Relaxed structures: Fm-3m SrS(100) on I41/amd LuVO4(110)

5 cells of SrS(100) on 3 of LuVO4(110), with [001] along [001]; the film is strained by +2.8% and −2.2% in the plane and +0.1% along its normal. The learned potential PET-MAD placed the film on the substrate, for up to three pairs of terminations. DFT then relaxed up to 6 Å on each side of the interface, with the rest of the substrate held and the rest of the film rigid, and the same atoms of each slab alone.

The interface (24 Lu, 96 O, 30 S, 30 Sr and 24 V atoms), relaxed in r2SCAN+rVV10:
204
Lattice="3.3047 5.2397 0 -14.114 5.2397 0 0 0 50.4" pbc="T T F"
O -1.312 1.158 6.771
O -6.987 4.079 6.767
O -1.18 4.079 6.767
O -9.62 6.398 6.771
O -3.814 6.398 6.771
O -9.488 9.319 6.767
V -7.056 2.621 7.624
V -1.25 2.621 7.624
V -9.558 7.861 7.624
Lu -11.212 5.241 7.881
Lu -5.406 5.241 7.881
Lu 0.4 5.241 7.881
O -2.674 2.278 8.588
O -5.64 2.966 8.598
O 0.166 2.966 8.598
O -10.982 7.518 8.588
O -5.176 7.518 8.588
O -8.141 8.206 8.598
O -9.691 4.825 9.348
O -3.885 4.825 9.348
O 1.921 4.825 9.348
O -12.733 5.659 9.342
O -6.927 5.659 9.342
O -1.12 5.659 9.342
Lu -4.153 2.621 10.196
Lu 1.653 2.621 10.196
Lu -6.655 7.861 10.196
V -14.112 5.239 10.253
V -8.306 5.239 10.253
V -2.5 5.239 10.253
O -0.198 1.403 11.176
O -8.104 3.83 11.168
O -2.297 3.83 11.168
O -8.505 6.643 11.176
O -2.699 6.643 11.176
O -10.605 9.069 11.168
O -3.105 1.407 11.789
O -5.201 3.83 11.794
O 0.605 3.83 11.794
O -11.413 6.646 11.789
O -5.606 6.646 11.789
O -7.703 9.07 11.794
Lu -7.057 2.62 12.723
Lu -1.251 2.62 12.723
V -11.211 5.24 12.723
V -5.405 5.24 12.723
V 0.402 5.24 12.723
Lu -9.558 7.86 12.723
O -12.578 4.808 13.649
O -6.772 4.808 13.649
O -0.966 4.808 13.649
O -9.843 5.672 13.649
O -4.037 5.672 13.649
O 1.769 5.672 13.649
O -5.521 2.188 14.253
O 0.285 2.188 14.253
O -2.786 3.052 14.253
O -8.023 7.427 14.253
O -11.094 8.292 14.253
O -5.288 8.292 14.253
Lu 0 0 15.179
V -4.154 2.62 15.179
V 1.652 2.62 15.179
Lu -8.308 5.24 15.179
Lu -2.502 5.24 15.179
V -6.655 7.86 15.179
O -10.159 4.04 16.105
O -4.353 4.04 16.105
O 1.453 4.04 16.105
O -12.262 6.439 16.105
O -6.456 6.439 16.105
O -0.65 6.439 16.105
O -1.052 1.2 16.708
O -7.256 4.04 16.708
O -1.45 4.04 16.708
O -9.359 6.439 16.708
O -3.553 6.439 16.708
O -9.758 9.28 16.708
V -7.057 2.62 17.634
V -1.251 2.62 17.634
Lu -11.211 5.24 17.634
Lu -5.405 5.24 17.634
Lu 0.402 5.24 17.634
V -9.558 7.86 17.634
O -2.618 2.188 18.56
O -5.689 3.052 18.56
O 0.117 3.052 18.56
O -10.926 7.427 18.56
O -5.12 7.427 18.56
O -8.191 8.292 18.56
O -9.675 4.808 19.164
O -3.869 4.808 19.164
O 1.937 4.808 19.164
O -12.746 5.672 19.164
O -6.94 5.672 19.164
O -1.134 5.672 19.164
V 0 0 20.09
Lu -4.154 2.62 20.09
Lu 1.652 2.62 20.09
V -8.308 5.24 20.09
V -2.502 5.24 20.09
Lu -6.655 7.86 20.09
O -0.176 1.424 21.001
O -2.29 3.803 20.973
O -8.52 6.676 20.972
O -10.633 9.055 21.001
O -8.121 3.839 21.062
O -2.689 6.641 21.062
O -3.046 1.377 21.552
O 0.654 3.816 21.626
O -11.463 6.664 21.626
O -7.763 9.104 21.552
O -5.197 3.829 21.711
O -5.614 6.651 21.711
Lu -1.188 2.636 22.524
V -11.268 5.231 22.519
V 0.46 5.248 22.519
Lu -9.621 7.843 22.523
V -5.406 5.239 22.639
Lu -7.057 2.62 22.698
O -12.64 4.782 23.439
O -0.949 4.803 23.379
O -9.86 5.676 23.38
O 1.831 5.698 23.439
O -6.786 4.787 23.564
O -4.025 5.692 23.563
O -2.825 3.105 23.83
O -7.983 7.374 23.826
O 0.253 2.251 24.172
O -11.061 8.23 24.173
O -5.58 2.266 24.364
O -5.229 8.213 24.365
Lu -8.471 5.181 24.914
Lu -2.341 5.295 24.91
Lu 0.001 0.001 24.952
V -3.958 2.613 25.014
V -6.852 7.864 25.012
V 1.653 2.621 25.125
O -10.462 4.152 25.565
O -0.35 6.325 25.568
O 1.615 4.12 25.944
O -12.422 6.363 25.945
O -3.601 3.928 26.094
O -7.21 6.551 26.093
S -0.509 2.012 28.314
S -10.297 8.479 28.314
S -9.358 4.338 28.393
Sr 1.15 4.675 28.379
Sr -11.956 5.816 28.379
S -1.445 6.155 28.399
Sr -3.032 3.584 28.53
Sr -7.773 6.907 28.528
Sr -7.053 2.627 28.65
S -5.401 5.248 28.642
Sr -0.43 2.066 31.409
S 1.211 4.691 31.416
S -12.016 5.803 31.416
Sr -10.375 8.428 31.409
S -7.055 2.628 31.534
S -2.93 3.609 31.503
Sr -9.519 4.26 31.475
Sr -5.402 5.247 31.53
Sr -1.286 6.234 31.476
S -7.875 6.885 31.502
S -0.418 2.103 34.476
Sr -7.055 2.627 34.476
Sr -2.911 3.675 34.476
S -9.548 4.199 34.476
Sr 1.234 4.723 34.476
S -5.403 5.247 34.476
Sr -12.04 5.771 34.476
S -1.258 6.295 34.476
Sr -7.895 6.819 34.476
S -10.388 8.391 34.476
Sr -0.418 2.103 37.493
S -7.055 2.627 37.493
S -2.911 3.675 37.493
Sr -9.548 4.199 37.493
S 1.234 4.723 37.493
Sr -5.403 5.247 37.493
S -12.04 5.771 37.493
Sr -1.258 6.295 37.493
S -7.895 6.819 37.493
Sr -10.388 8.391 37.493
S -0.417 2.102 40.496
Sr -7.051 2.631 40.511
Sr -2.906 3.679 40.511
S -9.546 4.198 40.496
Sr 1.239 4.727 40.511
S -5.401 5.246 40.496
Sr -12.035 5.774 40.511
S -1.257 6.294 40.496
Sr -7.891 6.822 40.511
S -10.386 8.39 40.496
Sr -0.416 2.102 43.449
Sr -9.545 4.197 43.449
Sr -5.401 5.245 43.449
Sr -1.256 6.293 43.449
Sr -10.385 8.389 43.449
S -7.053 2.626 43.497
S -2.909 3.674 43.497
S 1.236 4.722 43.497
S -12.038 5.769 43.497
S -7.893 6.817 43.497

The strained slab of Fm-3m SrS(100) alone (30 S and 30 Sr atoms), relaxed in r2SCAN+rVV10:
60
Lattice="3.3047 5.2397 0 -14.114 5.2397 0 0 0 28.8" pbc="T T F"
S -0.414 2.106 6.889
Sr -7.051 2.629 6.936
Sr -2.906 3.677 6.936
S -9.544 4.202 6.889
Sr 1.238 4.725 6.936
S -5.399 5.25 6.889
Sr -12.036 5.773 6.936
S -1.254 6.298 6.889
Sr -7.891 6.821 6.936
S -10.383 8.394 6.889
Sr -0.416 2.107 9.872
S -7.054 2.632 9.888
S -2.909 3.68 9.888
Sr -9.545 4.203 9.872
S 1.235 4.728 9.888
Sr -5.401 5.251 9.872
S -12.039 5.776 9.888
Sr -1.256 6.299 9.872
S -7.894 6.824 9.888
Sr -10.385 8.395 9.872
S -0.416 2.108 12.89
Sr -7.053 2.632 12.89
Sr -2.909 3.68 12.89
S -9.546 4.204 12.89
Sr 1.236 4.728 12.89
S -5.401 5.252 12.89
Sr -12.038 5.776 12.89
S -1.256 6.3 12.89
Sr -7.893 6.824 12.89
S -10.386 8.395 12.89
Sr -0.416 2.108 15.907
S -7.053 2.632 15.907
S -2.909 3.68 15.907
Sr -9.546 4.204 15.907
S 1.236 4.728 15.907
Sr -5.401 5.252 15.907
S -12.038 5.776 15.907
Sr -1.256 6.3 15.907
S -7.893 6.824 15.907
Sr -10.386 8.395 15.907
S -0.415 2.107 18.91
Sr -7.049 2.635 18.925
Sr -2.904 3.683 18.925
S -9.544 4.202 18.91
Sr 1.241 4.731 18.925
S -5.399 5.25 18.91
Sr -12.033 5.779 18.925
S -1.255 6.298 18.91
Sr -7.889 6.827 18.925
S -10.384 8.394 18.91
Sr -0.414 2.106 21.863
S -7.051 2.63 21.912
S -2.907 3.678 21.912
Sr -9.543 4.202 21.863
S 1.238 4.726 21.912
Sr -5.399 5.25 21.863
S -12.036 5.774 21.912
Sr -1.254 6.298 21.863
S -7.891 6.822 21.912
Sr -10.383 8.393 21.863
